Relaxed structures from a DFT study of ZnMe2 adsorbed on bare NiAl(110)

They can include metastable forms and reference structures, such as a clean host or a free molecule. Learned potentials proposed many of the starting structures, and made any amorphous part.

A slab (Al32C2H6Ni32Zn), relaxed in r2SCAN+rVV10 with the first 32 atoms held:
73
Lattice="11.4299 0 0 -5.7149 8.0822 0 0 0 27" pbc="T T F"
Al 1.429 0 5
Al 4.286 0 5
Al 7.144 0 5
Al 10.001 0 5
Ni 0 2.021 5
Ni 2.857 2.021 5
Ni 5.715 2.021 5
Ni 8.572 2.021 5
Al -1.429 4.041 5
Al 1.429 4.041 5
Al 4.286 4.041 5
Al 7.144 4.041 5
Ni -2.857 6.062 5
Ni 0 6.062 5
Ni 2.857 6.062 5
Ni 5.715 6.062 5
Ni 0 0 7.021
Ni 2.857 0 7.021
Ni 5.715 0 7.021
Ni 8.572 0 7.021
Al -1.429 2.021 7.021
Al 1.429 2.021 7.021
Al 4.286 2.021 7.021
Al 7.144 2.021 7.021
Ni -2.857 4.041 7.021
Ni 0 4.041 7.021
Ni 2.857 4.041 7.021
Ni 5.715 4.041 7.021
Al -4.286 6.062 7.021
Al -1.429 6.062 7.021
Al 1.429 6.062 7.021
Al 4.286 6.062 7.021
Al 4.286 0.013 9.04
Al 10.003 0.009 9.025
Ni -0.018 2.038 9.037
Ni 2.852 2.026 9.009
Ni 5.721 2.027 9.009
Ni 8.59 2.039 9.038
Al 4.287 4.038 9.037
Al -1.428 4.066 9.019
Al 1.429 4.053 9.035
Al 7.143 4.052 9.036
Ni -2.863 6.064 9.023
Ni 0.004 6.067 9.019
Ni 2.858 6.085 9.027
Ni 5.718 6.084 9.033
Al 1.407 0.012 9.071
Al 7.165 0.012 9.069
Ni 5.722 0.033 10.948
Ni 2.836 4.037 10.949
Ni 5.734 4.039 10.95
Ni 2.852 0.032 10.951
Ni -2.824 4.061 10.974
Ni -0.033 4.064 10.974
Ni 2.924 8.065 11.03
Ni 5.649 8.06 11.037
Al 1.436 2.042 11.104
Al 4.287 2.037 11.136
Al 7.135 2.045 11.107
Al -1.428 2.051 11.095
Al 4.284 5.966 11.062
Al -4.27 6.069 11.138
Al -1.429 6.133 11.098
Al 1.416 6.071 11.132
C 10.001 0.584 12.696
H 9.117 0.023 13.049
H 10.888 0.013 13.034
Zn -1.434 4.161 13.007
H 10.014 1.504 13.302
C -1.418 4.009 14.943
H -2.292 3.459 15.298
H -0.518 3.495 15.286
H -1.436 5.004 15.393

A slab (Al32C2H6Ni32Zn), relaxed in r2SCAN+rVV10 with the first 32 atoms held:
73
Lattice="11.4299 0 0 -5.7149 8.0822 0 0 0 27" pbc="T T F"
Al 1.429 0 5
Al 4.286 0 5
Al 7.144 0 5
Al 10.001 0 5
Ni 0 2.021 5
Ni 2.857 2.021 5
Ni 5.715 2.021 5
Ni 8.572 2.021 5
Al -1.429 4.041 5
Al 1.429 4.041 5
Al 4.286 4.041 5
Al 7.144 4.041 5
Ni -2.857 6.062 5
Ni 0 6.062 5
Ni 2.857 6.062 5
Ni 5.715 6.062 5
Ni 0 0 7.021
Ni 2.857 0 7.021
Ni 5.715 0 7.021
Ni 8.572 0 7.021
Al -1.429 2.021 7.021
Al 1.429 2.021 7.021
Al 4.286 2.021 7.021
Al 7.144 2.021 7.021
Ni -2.857 4.041 7.021
Ni 0 4.041 7.021
Ni 2.857 4.041 7.021
Ni 5.715 4.041 7.021
Al -4.286 6.062 7.021
Al -1.429 6.062 7.021
Al 1.429 6.062 7.021
Al 4.286 6.062 7.021
Al 1.43 0 9.04
Al 4.286 0.001 9.043
Al 7.142 0 9.04
Al 10.001 0.002 9.042
Ni 0 2.022 9.012
Ni 2.857 2.02 9.013
Ni 5.715 2.021 9.014
Ni 8.571 2.022 9.013
Al -1.429 4.041 9.043
Al 1.428 4.042 9.041
Al 4.287 4.04 9.041
Al 7.144 4.042 9.041
Ni -2.857 6.062 9.013
Ni 0 6.062 9.012
Ni 2.859 6.062 9.018
Ni 5.713 6.062 9.017
Ni 2.856 0.001 10.947
Ni 5.716 0.001 10.947
Ni -2.858 4.04 10.947
Ni 0 4.04 10.947
Ni 2.858 4.043 10.944
Ni 5.714 4.043 10.944
Ni -5.712 8.08 10.944
Ni 2.854 8.08 10.943
Al 1.429 2.021 11.141
Al 4.287 2.022 11.141
Al 7.144 2.021 11.143
Al 10 2.018 11.139
Al -4.283 6.06 11.137
Al -1.429 6.062 11.139
Al 1.424 6.06 11.136
Al 4.287 6.063 11.159
H 4.134 5.258 14.01
H 3.402 6.877 14.005
H 5.161 6.705 14.098
C 4.211 6.27 14.421
Zn 4.1 6.221 16.337
C 3.983 6.176 18.246
H 3.015 5.789 18.571
H 4.759 5.537 18.673
H 4.104 7.175 18.67

A slab (Al32C2H6Ni32Zn), relaxed in r2SCAN+rVV10 with the first 32 atoms held:
73
Lattice="11.4299 0 0 -5.7149 8.0822 0 0 0 27" pbc="T T F"
Al 1.429 0 5
Al 4.286 0 5
Al 7.144 0 5
Al 10.001 0 5
Ni 0 2.021 5
Ni 2.857 2.021 5
Ni 5.715 2.021 5
Ni 8.572 2.021 5
Al -1.429 4.041 5
Al 1.429 4.041 5
Al 4.286 4.041 5
Al 7.144 4.041 5
Ni -2.857 6.062 5
Ni 0 6.062 5
Ni 2.857 6.062 5
Ni 5.715 6.062 5
Ni 0 0 7.021
Ni 2.857 0 7.021
Ni 5.715 0 7.021
Ni 8.572 0 7.021
Al -1.429 2.021 7.021
Al 1.429 2.021 7.021
Al 4.286 2.021 7.021
Al 7.144 2.021 7.021
Ni -2.857 4.041 7.021
Ni 0 4.041 7.021
Ni 2.857 4.041 7.021
Ni 5.715 4.041 7.021
Al -4.286 6.062 7.021
Al -1.429 6.062 7.021
Al 1.429 6.062 7.021
Al 4.286 6.062 7.021
Ni 0.006 1.99 9.035
Ni 2.855 1.991 9.03
Ni 5.702 1.994 9.023
Ni 8.582 2.009 9.02
Al -1.421 4.026 9.024
Al 1.425 4.041 9.027
Al 4.28 4.031 9.022
Al 7.143 4.01 9.031
Ni 5.732 6.048 9.036
Ni -2.87 6.05 9.043
Ni -0.005 6.069 9.012
Ni 2.854 6.058 9.006
Al -4.282 8.065 9.049
Al 1.435 8.077 9.036
Al -1.459 8.067 9.059
Al 4.306 8.068 9.08
Ni -0.005 4.026 10.937
Ni 2.861 4.048 10.938
Ni 5.704 4.028 10.929
Ni 8.58 4.009 10.933
Ni 0.065 -0.001 11.048
Ni -0.015 8.067 10.958
Ni 2.839 8.065 10.957
Al 4.286 2.036 11.115
Al 7.137 2.006 11.144
Al 9.993 2.001 11.135
Al 1.437 2.094 11.076
Al -1.406 6.006 11.094
Al 1.417 6.048 11.137
Al 4.259 6.044 11.094
Al 7.15 5.978 11.123
Ni -2.888 8.069 11.094
C -4.363 7.424 12.725
H -5.289 7.965 13.014
Zn -0.993 8.067 13.065
H -3.537 7.996 13.172
H -4.399 6.483 13.297
C -1.287 8.03 14.982
H 3.765 0.76 15.292
H -1.738 7.082 15.284
H 5.376 0.06 15.51

A slab (Al32C2H6Ni32Zn), relaxed in r2SCAN+rVV10 with the first 32 atoms held:
73
Lattice="11.4299 0 0 -5.7149 8.0822 0 0 0 27" pbc="T T F"
Al 1.429 0 5
Al 4.286 0 5
Al 7.144 0 5
Al 10.001 0 5
Ni 0 2.021 5
Ni 2.857 2.021 5
Ni 5.715 2.021 5
Ni 8.572 2.021 5
Al -1.429 4.041 5
Al 1.429 4.041 5
Al 4.286 4.041 5
Al 7.144 4.041 5
Ni -2.857 6.062 5
Ni 0 6.062 5
Ni 2.857 6.062 5
Ni 5.715 6.062 5
Ni 0 0 7.021
Ni 2.857 0 7.021
Ni 5.715 0 7.021
Ni 8.572 0 7.021
Al -1.429 2.021 7.021
Al 1.429 2.021 7.021
Al 4.286 2.021 7.021
Al 7.144 2.021 7.021
Ni -2.857 4.041 7.021
Ni 0 4.041 7.021
Ni 2.857 4.041 7.021
Ni 5.715 4.041 7.021
Al -4.286 6.062 7.021
Al -1.429 6.062 7.021
Al 1.429 6.062 7.021
Al 4.286 6.062 7.021
Al 4.285 0.004 9.037
Ni -0.017 2.003 9.038
Ni 2.852 2.015 9.009
Ni 5.721 2.016 9.009
Ni 8.59 2.003 9.037
Al -1.431 4.032 9.026
Al 4.286 4.029 9.041
Ni -2.861 6.04 9.034
Ni 0 6.039 9.027
Ni 2.853 6.056 9.019
Ni 5.721 6.06 9.023
Al -4.286 8.071 9.037
Al 1.429 8.071 9.035
Al 4.286 8.057 9.018
Al 1.407 4.029 9.07
Al 7.165 4.029 9.071
Ni 2.838 0.003 10.95
Ni 5.736 0.005 10.949
Ni 2.85 4.01 10.949
Ni 5.721 4.01 10.951
Ni -2.792 4.065 11.038
Ni -0.067 4.059 11.03
Ni 2.89 8.06 10.974
Ni 5.681 8.063 10.974
Al 1.437 1.997 11.107
Al 4.285 2.005 11.136
Al 7.136 2 11.104
Al 10.001 1.992 11.094
Al 4.287 5.991 11.098
Al 1.441 6.053 11.132
Al 7.127 6.056 11.138
Al -1.427 6.158 11.062
C -1.429 3.459 12.697
H -2.316 4.03 13.034
H -0.545 4.02 13.05
Zn 4.292 7.966 13.007
H -1.44 2.54 13.304
C 9.987 0.042 14.942
H 9.098 0.581 15.278
H 10.873 0.57 15.301
H 4.26 7.131 15.394

A slab (Al32C2H6Ni32Zn), relaxed in r2SCAN+rVV10 with the first 32 atoms held:
73
Lattice="11.4299 0 0 -5.7149 8.0822 0 0 0 27" pbc="T T F"
Al 1.429 0 5
Al 4.286 0 5
Al 7.144 0 5
Al 10.001 0 5
Ni 0 2.021 5
Ni 2.857 2.021 5
Ni 5.715 2.021 5
Ni 8.572 2.021 5
Al -1.429 4.041 5
Al 1.429 4.041 5
Al 4.286 4.041 5
Al 7.144 4.041 5
Ni -2.857 6.062 5
Ni 0 6.062 5
Ni 2.857 6.062 5
Ni 5.715 6.062 5
Ni 0 0 7.021
Ni 2.857 0 7.021
Ni 5.715 0 7.021
Ni 8.572 0 7.021
Al -1.429 2.021 7.021
Al 1.429 2.021 7.021
Al 4.286 2.021 7.021
Al 7.144 2.021 7.021
Ni -2.857 4.041 7.021
Ni 0 4.041 7.021
Ni 2.857 4.041 7.021
Ni 5.715 4.041 7.021
Al -4.286 6.062 7.021
Al -1.429 6.062 7.021
Al 1.429 6.062 7.021
Al 4.286 6.062 7.021
Al 1.429 0.001 9.046
Al 4.286 0.001 9.044
Ni 0 2.02 9.024
Ni 2.857 2.021 9.025
Ni 5.715 2.021 9.024
Ni 8.572 2.021 9.008
Al -1.433 4.044 9.033
Al 1.429 4.041 9.044
Al 4.285 4.041 9.045
Al 7.149 4.044 9.033
Ni -2.857 6.068 9.014
Ni 0 6.062 9.012
Ni 2.857 6.056 9.014
Ni 5.715 6.062 9.01
Al 1.433 8.079 9.033
Al 4.281 8.08 9.033
Ni -2.857 4.05 10.943
Ni -0.021 4.045 10.933
Ni 5.736 4.046 10.933
Ni 0.021 8.079 10.933
Ni 2.857 8.074 10.943
Ni 5.693 8.078 10.933
Ni 2.858 0.015 10.958
Ni 2.857 4.026 10.958
Al 7.161 2.02 11.133
Al 9.984 2.021 11.134
Al -4.283 6.072 11.142
Al -1.431 6.072 11.142
Al 1.431 6.052 11.142
Al 4.283 6.052 11.142
Al 1.402 2.021 11.165
Al 4.313 2.021 11.165
Zn 2.858 2.011 13.43
H 5.262 1.093 13.895
H 0.416 1.155 13.87
H 0.455 2.931 13.9
H 5.298 2.869 13.874
C 1.014 2.026 14.142
C 4.701 1.996 14.142
H 1.182 2.002 15.225
H 4.533 2.015 15.225

A slab (Al32C2H6Ni32Zn), relaxed in r2SCAN+rVV10 with the first 32 atoms held:
73
Lattice="11.4299 0 0 -5.7149 8.0822 0 0 0 27" pbc="T T F"
Al 1.429 0 5
Al 4.286 0 5
Al 7.144 0 5
Al 10.001 0 5
Ni 0 2.021 5
Ni 2.857 2.021 5
Ni 5.715 2.021 5
Ni 8.572 2.021 5
Al -1.429 4.041 5
Al 1.429 4.041 5
Al 4.286 4.041 5
Al 7.144 4.041 5
Ni -2.857 6.062 5
Ni 0 6.062 5
Ni 2.857 6.062 5
Ni 5.715 6.062 5
Ni 0 0 7.021
Ni 2.857 0 7.021
Ni 5.715 0 7.021
Ni 8.572 0 7.021
Al -1.429 2.021 7.021
Al 1.429 2.021 7.021
Al 4.286 2.021 7.021
Al 7.144 2.021 7.021
Ni -2.857 4.041 7.021
Ni 0 4.041 7.021
Ni 2.857 4.041 7.021
Ni 5.715 4.041 7.021
Al -4.286 6.062 7.021
Al -1.429 6.062 7.021
Al 1.429 6.062 7.021
Al 4.286 6.062 7.021
Al 1.429 0.013 9.041
Al 7.146 0.01 9.026
Ni -0.006 2.026 9.009
Ni 2.863 2.027 9.009
Ni 5.732 2.039 9.038
Ni 8.555 2.039 9.037
Al 1.43 4.038 9.037
Al -1.429 4.053 9.035
Al 4.285 4.053 9.036
Al 7.144 4.067 9.018
Ni -2.853 6.068 9.019
Ni 0 6.085 9.027
Ni 2.861 6.084 9.033
Ni 5.709 6.064 9.023
Al 4.308 0.012 9.069
Al 9.98 0.012 9.071
Ni 2.865 0.033 10.949
Ni -0.021 4.037 10.949
Ni -0.006 0.032 10.951
Ni 2.877 4.039 10.95
Ni 5.749 4.061 10.973
Ni 8.539 4.064 10.974
Ni 0.067 8.065 11.03
Ni 2.793 8.059 11.037
Al -1.421 2.043 11.104
Al 1.43 2.037 11.136
Al 4.278 2.045 11.107
Al 7.144 2.05 11.094
Al 1.427 5.966 11.062
Al -4.287 6.133 11.098
Al -1.441 6.071 11.132
Al 4.303 6.068 11.138
C 7.145 0.583 12.697
H 8.032 0.012 13.034
Zn 7.136 4.159 13.007
H 6.26 0.023 13.05
H 7.158 1.502 13.304
C 7.154 4 14.942
H 6.299 3.42 15.296
H 8.071 3.516 15.282
H 7.103 4.993 15.395

A slab (Al32C2H6Ni32Zn), relaxed in r2SCAN+rVV10 with the first 32 atoms held:
73
Lattice="11.4299 0 0 -5.7149 8.0822 0 0 0 27" pbc="T T F"
Al 1.429 0 5
Al 4.286 0 5
Al 7.144 0 5
Al 10.001 0 5
Ni 0 2.021 5
Ni 2.857 2.021 5
Ni 5.715 2.021 5
Ni 8.572 2.021 5
Al -1.429 4.041 5
Al 1.429 4.041 5
Al 4.286 4.041 5
Al 7.144 4.041 5
Ni -2.857 6.062 5
Ni 0 6.062 5
Ni 2.857 6.062 5
Ni 5.715 6.062 5
Ni 0 0 7.021
Ni 2.857 0 7.021
Ni 5.715 0 7.021
Ni 8.572 0 7.021
Al -1.429 2.021 7.021
Al 1.429 2.021 7.021
Al 4.286 2.021 7.021
Al 7.144 2.021 7.021
Ni -2.857 4.041 7.021
Ni 0 4.041 7.021
Ni 2.857 4.041 7.021
Ni 5.715 4.041 7.021
Al -4.286 6.062 7.021
Al -1.429 6.062 7.021
Al 1.429 6.062 7.021
Al 4.286 6.062 7.021
Al 1.431 0.01 9.026
Al 7.144 0.013 9.041
Ni 0.017 2.039 9.038
Ni 2.84 2.039 9.037
Ni 5.709 2.026 9.009
Ni 8.578 2.027 9.009
Al 7.145 4.038 9.037
Al -1.429 4.053 9.037
Al 1.429 4.067 9.019
Al 4.286 4.053 9.035
Ni -2.854 6.084 9.033
Ni -0.006 6.064 9.023
Ni 2.862 6.068 9.019
Ni 5.715 6.085 9.027
Al 4.264 0.012 9.071
Al 10.022 0.012 9.069
Ni 8.579 0.033 10.948
Ni 5.694 4.037 10.949
Ni 5.709 0.032 10.951
Ni -2.838 4.039 10.95
Ni 0.034 4.061 10.973
Ni 2.824 4.064 10.974
Ni -5.649 8.065 11.029
Ni -2.922 8.06 11.038
Al -1.437 2.045 11.107
Al 4.294 2.043 11.103
Al 7.145 2.037 11.136
Al 1.429 2.051 11.094
Al 7.142 5.966 11.062
Al -1.412 6.069 11.138
Al 1.428 6.133 11.098
Al 4.274 6.071 11.132
C 1.429 0.584 12.697
H 0.545 0.022 13.049
H 2.316 0.013 13.035
Zn 1.423 4.159 13.007
H 1.44 1.503 13.304
C 1.438 3.998 14.941
H 2.31 3.434 15.278
H 0.537 3.494 15.297
H 1.477 4.99 15.395

A slab (Al32C2H6Ni32Zn), relaxed in r2SCAN+rVV10 with the first 32 atoms held:
73
Lattice="11.4299 0 0 -5.7149 8.0822 0 0 0 27" pbc="T T F"
Al 1.429 0 5
Al 4.286 0 5
Al 7.144 0 5
Al 10.001 0 5
Ni 0 2.021 5
Ni 2.857 2.021 5
Ni 5.715 2.021 5
Ni 8.572 2.021 5
Al -1.429 4.041 5
Al 1.429 4.041 5
Al 4.286 4.041 5
Al 7.144 4.041 5
Ni -2.857 6.062 5
Ni 0 6.062 5
Ni 2.857 6.062 5
Ni 5.715 6.062 5
Ni 0 0 7.021
Ni 2.857 0 7.021
Ni 5.715 0 7.021
Ni 8.572 0 7.021
Al -1.429 2.021 7.021
Al 1.429 2.021 7.021
Al 4.286 2.021 7.021
Al 7.144 2.021 7.021
Ni -2.857 4.041 7.021
Ni 0 4.041 7.021
Ni 2.857 4.041 7.021
Ni 5.715 4.041 7.021
Al -4.286 6.062 7.021
Al -1.429 6.062 7.021
Al 1.429 6.062 7.021
Al 4.286 6.062 7.021
Al 1.429 0.012 9.035
Al 7.143 0.011 9.036
Al 10.002 0.026 9.018
Ni 0.005 2.027 9.019
Ni 2.858 2.044 9.027
Ni 5.718 2.043 9.033
Ni 8.566 2.023 9.023
Al -1.429 4.054 9.041
Al 4.288 4.051 9.026
Ni -2.863 6.067 9.009
Ni 0.006 6.068 9.009
Ni 2.875 6.08 9.038
Ni 5.698 6.08 9.037
Al -1.428 8.079 9.037
Al 1.45 4.053 9.069
Al 7.122 4.053 9.071
Ni 0.007 4.074 10.949
Ni -2.879 8.078 10.949
Ni 0.019 8.08 10.95
Ni 8.606 0.019 10.973
Ni 11.397 0.023 10.974
Ni 2.924 4.024 11.03
Ni 5.65 4.019 11.038
Ni -2.864 4.073 10.951
Al 4.284 1.925 11.062
Al 1.416 2.03 11.132
Al 7.16 2.027 11.138
Al -1.429 2.092 11.098
Al -4.279 6.083 11.104
Al -1.428 6.078 11.136
Al 1.42 6.086 11.107
Al 4.287 6.092 11.095
C 4.286 4.624 12.697
Zn 9.994 0.119 13.007
H 3.402 4.063 13.05
H 5.173 4.053 13.035
H 4.298 5.543 13.303
C 4.288 8.051 14.943
H 3.41 7.505 15.296
H 5.185 7.533 15.29
H 9.989 0.964 15.391

A slab (Al32C2H6Ni32Zn), relaxed in rev-vdW-DF2 with the first 32 atoms held:
73
Lattice="11.5225 0 0 -5.7612 8.1476 0 0 0 27.2187" pbc="T T F"
Al 1.441 0 5.04
Al 4.321 0 5.04
Al 7.202 0 5.04
Al 10.082 0 5.04
Ni 0 2.037 5.04
Ni 2.88 2.037 5.04
Ni 5.761 2.037 5.04
Ni 8.641 2.037 5.04
Al -1.441 4.074 5.04
Al 1.441 4.074 5.04
Al 4.321 4.074 5.04
Al 7.202 4.074 5.04
Ni -2.88 6.111 5.04
Ni 0 6.111 5.04
Ni 2.88 6.111 5.04
Ni 5.761 6.111 5.04
Ni 0 0 7.078
Ni 2.88 0 7.078
Ni 5.761 0 7.078
Ni 8.641 0 7.078
Al -1.441 2.037 7.078
Al 1.441 2.037 7.078
Al 4.321 2.037 7.078
Al 7.202 2.037 7.078
Ni -2.88 4.074 7.078
Ni 0 4.074 7.078
Ni 2.88 4.074 7.078
Ni 5.761 4.074 7.078
Al -4.321 6.111 7.078
Al -1.441 6.111 7.078
Al 1.441 6.111 7.078
Al 4.321 6.111 7.078
Ni 0 2.035 9.086
Ni 2.881 2.036 9.081
Ni 5.761 2.036 9.086
Ni 8.642 2.036 9.081
Al -1.441 4.074 9.117
Al 1.441 4.074 9.118
Al 4.32 4.074 9.118
Al 7.203 4.073 9.117
Ni -2.881 6.11 9.083
Ni 0 6.109 9.082
Ni 2.88 6.109 9.084
Ni 5.761 6.109 9.081
Al -4.32 8.146 9.118
Al -1.442 8.146 9.118
Al 1.442 8.146 9.116
Al 4.319 8.146 9.116
Ni 2.881 0.002 11.046
Ni -2.88 4.074 11.04
Ni -0.001 4.072 11.037
Ni 2.88 4.072 11.042
Ni 5.763 4.072 11.037
Ni 0.003 8.147 11.034
Ni 2.88 8.145 11.04
Ni 5.758 8.146 11.034
Al 1.443 2.037 11.242
Al 4.318 2.037 11.242
Al 7.205 2.036 11.242
Al 10.079 2.036 11.242
Al -4.321 6.111 11.243
Al -1.44 6.111 11.243
Al 1.44 6.108 11.245
Al 4.321 6.108 11.244
H 0.475 0.865 14.123
H 5.277 0.866 14.13
H 0.472 2.65 14.168
H 5.282 2.651 14.162
Zn 2.876 1.75 14.371
C 0.941 1.747 14.588
C 4.811 1.752 14.588
H 0.723 1.723 15.668
H 5.03 1.738 15.669

A slab (Al32C2H6Ni32Zn), relaxed in vdW-DF2 with the first 32 atoms held:
73
Lattice="11.7522 0 0 -5.8761 8.3101 0 0 0 27.7614" pbc="T T F"
Al 1.469 0 5.141
Al 4.407 0 5.141
Al 7.346 0 5.141
Al 10.283 0 5.141
Ni 0 2.078 5.141
Ni 2.938 2.078 5.141
Ni 5.876 2.078 5.141
Ni 8.814 2.078 5.141
Al -1.469 4.155 5.141
Al 1.469 4.155 5.141
Al 4.407 4.155 5.141
Al 7.346 4.155 5.141
Ni -2.938 6.233 5.141
Ni 0 6.233 5.141
Ni 2.938 6.233 5.141
Ni 5.876 6.233 5.141
Ni 0 0 7.219
Ni 2.938 0 7.219
Ni 5.876 0 7.219
Ni 8.814 0 7.219
Al -1.469 2.078 7.219
Al 1.469 2.078 7.219
Al 4.407 2.078 7.219
Al 7.346 2.078 7.219
Ni -2.938 4.155 7.219
Ni 0 4.155 7.219
Ni 2.938 4.155 7.219
Ni 5.876 4.155 7.219
Al -4.407 6.233 7.219
Al -1.469 6.233 7.219
Al 1.469 6.233 7.219
Al 4.407 6.233 7.219
Ni 2.938 2.078 9.247
Al 7.346 0 9.312
Al 10.282 0 9.312
Ni -0.002 2.078 9.252
Ni 5.878 2.078 9.252
Ni 8.814 2.078 9.253
Al -1.47 4.156 9.312
Al 1.469 4.156 9.312
Al 4.407 4.156 9.311
Al 7.346 4.156 9.312
Ni -2.938 6.233 9.253
Ni 0 6.233 9.252
Ni 2.938 6.233 9.253
Ni 5.876 6.233 9.252
Al -4.407 8.309 9.311
Al -1.469 8.309 9.311
Ni 2.938 0 11.281
Ni 5.877 0 11.278
Ni 8.814 0 11.281
Ni 11.751 0 11.279
Ni -2.938 4.155 11.281
Ni -0.001 4.155 11.278
Ni 2.938 4.154 11.281
Ni 5.878 4.155 11.277
Al -1.47 2.078 11.48
Al 1.47 2.077 11.46
Al 4.406 2.077 11.46
Al 7.346 2.078 11.48
Al -4.407 6.233 11.478
Al -1.469 6.233 11.479
Al 1.469 6.232 11.478
Al 4.407 6.232 11.478
H 0.631 1.373 14.791
H 5.38 1.384 14.785
H 0.626 3.146 14.756
H 5.379 3.157 14.752
Zn 3.004 2.277 15.218
C 1.028 2.271 15.272
C 4.98 2.28 15.267
H 0.681 2.289 16.308
H 5.329 2.297 16.303

A slab (Al32C2H6Ni32Zn), relaxed in rev-vdW-DF2 with the first 32 atoms held:
73
Lattice="11.5225 0 0 -5.7612 8.1476 0 0 0 27.2187" pbc="T T F"
Al 1.441 0 5.04
Al 4.321 0 5.04
Al 7.202 0 5.04
Al 10.082 0 5.04
Ni 0 2.037 5.04
Ni 2.88 2.037 5.04
Ni 5.761 2.037 5.04
Ni 8.641 2.037 5.04
Al -1.441 4.074 5.04
Al 1.441 4.074 5.04
Al 4.321 4.074 5.04
Al 7.202 4.074 5.04
Ni -2.88 6.111 5.04
Ni 0 6.111 5.04
Ni 2.88 6.111 5.04
Ni 5.761 6.111 5.04
Ni 0 0 7.078
Ni 2.88 0 7.078
Ni 5.761 0 7.078
Ni 8.641 0 7.078
Al -1.441 2.037 7.078
Al 1.441 2.037 7.078
Al 4.321 2.037 7.078
Al 7.202 2.037 7.078
Ni -2.88 4.074 7.078
Ni 0 4.074 7.078
Ni 2.88 4.074 7.078
Ni 5.761 4.074 7.078
Al -4.321 6.111 7.078
Al -1.441 6.111 7.078
Al 1.441 6.111 7.078
Al 4.321 6.111 7.078
Al 1.419 0.013 9.145
Al 4.32 0.015 9.115
Al 7.222 0.013 9.142
Al 10.085 0.01 9.1
Ni 2.874 2.043 9.077
Ni 5.768 2.044 9.078
Ni -0.018 2.055 9.109
Ni 8.66 2.055 9.111
Al -1.44 4.102 9.093
Al 1.44 4.087 9.111
Al 4.321 4.071 9.112
Al 7.201 4.086 9.112
Ni -2.888 6.113 9.095
Ni 0.005 6.117 9.09
Ni 2.881 6.137 9.098
Ni 5.765 6.135 9.103
Ni 2.872 0.035 11.043
Ni 5.771 0.036 11.04
Ni 2.858 4.069 11.042
Ni 5.781 4.072 11.042
Ni -2.845 4.096 11.068
Ni -0.034 4.098 11.069
Ni 2.939 8.129 11.114
Ni 5.702 8.125 11.124
Al -1.44 2.064 11.184
Al 1.447 2.06 11.205
Al 4.321 2.054 11.238
Al 7.194 2.064 11.209
Al 4.319 6.016 11.158
Al -4.305 6.119 11.241
Al 1.427 6.121 11.234
Al -1.441 6.19 11.19
C 10.082 0.604 12.809
H 10.975 0.028 13.147
Zn -1.448 4.213 13.133
H 9.191 0.036 13.156
H 10.09 1.527 13.423
C -1.433 4.072 15.086
H -2.321 3.531 15.443
H -0.53 3.544 15.427
H -1.437 5.079 15.526

A slab (Al32C2H6Ni32Zn), relaxed in vdW-DF2 with the first 32 atoms held:
73
Lattice="11.7522 0 0 -5.8761 8.3101 0 0 0 27.7614" pbc="T T F"
Al 1.469 0 5.141
Al 4.407 0 5.141
Al 7.346 0 5.141
Al 10.283 0 5.141
Ni 0 2.078 5.141
Ni 2.938 2.078 5.141
Ni 5.876 2.078 5.141
Ni 8.814 2.078 5.141
Al -1.469 4.155 5.141
Al 1.469 4.155 5.141
Al 4.407 4.155 5.141
Al 7.346 4.155 5.141
Ni -2.938 6.233 5.141
Ni 0 6.233 5.141
Ni 2.938 6.233 5.141
Ni 5.876 6.233 5.141
Ni 0 0 7.219
Ni 2.938 0 7.219
Ni 5.876 0 7.219
Ni 8.814 0 7.219
Al -1.469 2.078 7.219
Al 1.469 2.078 7.219
Al 4.407 2.078 7.219
Al 7.346 2.078 7.219
Ni -2.938 4.155 7.219
Ni 0 4.155 7.219
Ni 2.938 4.155 7.219
Ni 5.876 4.155 7.219
Al -4.407 6.233 7.219
Al -1.469 6.233 7.219
Al 1.469 6.233 7.219
Al 4.407 6.233 7.219
Ni 2.928 2.09 9.248
Ni 5.886 2.089 9.247
Ni 2.927 6.221 9.237
Ni 5.888 6.22 9.239
Al 1.473 0.008 9.272
Al 4.406 0.026 9.296
Al 7.341 0.011 9.274
Ni -0.043 2.086 9.318
Ni 8.853 2.086 9.319
Al -1.47 4.16 9.299
Al 1.452 4.15 9.324
Al 4.408 4.157 9.311
Al 7.359 4.153 9.32
Ni -2.938 6.229 9.253
Ni 0 6.233 9.25
Al 4.407 8.303 9.317
Ni -5.823 8.292 11.222
Ni 2.886 8.288 11.227
Ni 2.916 0.033 11.252
Ni 5.9 0.032 11.255
Ni -2.876 4.168 11.319
Ni -0.068 4.166 11.317
Ni 2.935 4.167 11.278
Ni 5.881 4.167 11.277
Al 1.468 2.102 11.444
Al 7.347 2.107 11.446
Al 4.41 6.238 11.438
Al -1.47 6.327 11.365
Al 4.409 2.092 11.464
Al -4.399 6.231 11.469
Al 1.46 6.226 11.465
Al 10.286 1.985 11.947
Zn -1.536 4.631 13.489
C 10.288 1.559 13.948
H 10.331 0.474 14.075
H 9.38 1.917 14.443
H -0.597 1.989 14.459
C -1.49 4.887 15.469
H -1.592 5.947 15.704
H -2.309 4.332 15.927
H -0.54 4.518 15.859
